Relaxed crystal structures

Rb2Hg(SeO3)2 (R-3m), relaxed in r2SCAN:
{"group": "R-3m", "cell": {"a": 5.799, "c": 19.913}, "sites": [["Rb", "6c", 0, 0, 0.1975], ["Hg", "3a", 0, 0, 0], ["Se", "6c", 0, 0, 0.3764], ["O", "18h", 0.1532, 0.8468, 0.587]]}

Nb4Hg (R-3m), relaxed in r2SCAN:
{"group": "R-3m", "cell": {"a": 4.726, "c": 14.382}, "sites": [["Hg", "3a", 0, 0, 0], ["Nb", "6c", 0, 0, 0.2019], ["Nb", "6c", 0, 0, 0.4066]]}

Hf2HgS (R-3m), relaxed in r2SCAN:
{"group": "R-3m", "cell": {"a": 3.316, "c": 48.981}, "sites": [["Hg", "3a", 0, 0, 0], ["Hg", "3b", 0, 0, 0.5], ["Hf", "6c", 0, 0, 0.2852], ["Hf", "6c", 0, 0, 0.2148], ["S", "6c", 0, 0, 0.0834]]}

Zr2HgS (R-3m), relaxed in r2SCAN:
{"group": "R-3m", "cell": {"a": 3.383, "c": 49.062}, "sites": [["Hg", "3a", 0, 0, 0], ["Hg", "3b", 0, 0, 0.5], ["Zr", "6c", 0, 0, 0.2851], ["Zr", "6c", 0, 0, 0.2149], ["S", "6c", 0, 0, 0.0833]]}

Hf2MoHg (Fm-3m), no spin, relaxed in r2SCAN:
{"group": "Fm-3m", "cell": {"a": 6.767}, "sites": [["Hg", "4a", 0, 0, 0], ["Mo", "4b", 0.5, 0.5, 0.5], ["Hf", "8c", 0.25, 0.25, 0.25]]}

Zr5HgZn4 (R-3m), relaxed in r2SCAN:
{"group": "R-3m", "cell": {"a": 4.761, "c": 29.114}, "sites": [["Hg", "3a", 0, 0, 0], ["Zr", "6c", 0, 0, 0.1027], ["Zn", "6c", 0, 0, 0.2001], ["Zr", "6c", 0, 0, 0.2975], ["Zn", "6c", 0, 0, 0.4003], ["Zr", "3b", 0, 0, 0.5]]}

ZrHg (Pm-3m), no spin, relaxed in r2SCAN:
{"group": "Pm-3m", "cell": {"a": 3.501}, "sites": [["Zr", "1a", 0, 0, 0], ["Hg", "1b", 0.5, 0.5, 0.5]]}

ScZr3Hg4 (R-3m), relaxed in r2SCAN:
{"group": "R-3m", "cell": {"a": 4.946, "c": 24.279}, "sites": [["Sc", "3a", 0, 0, 0], ["Hg", "6c", 0, 0, 0.1229], ["Zr", "6c", 0, 0, 0.2475], ["Hg", "6c", 0, 0, 0.3725], ["Zr", "3b", 0, 0, 0.5]]}

Zr2Hg3Cd3 (R-3m), relaxed in r2SCAN:
{"group": "R-3m", "cell": {"a": 6.226, "c": 15.143}, "sites": [["Zr", "3a", 0, 0, 0], ["Zr", "3b", 0, 0, 0.5], ["Hg", "9e", 0.5, 0, 0], ["Cd", "9d", 0.5, 0, 0.5]]}
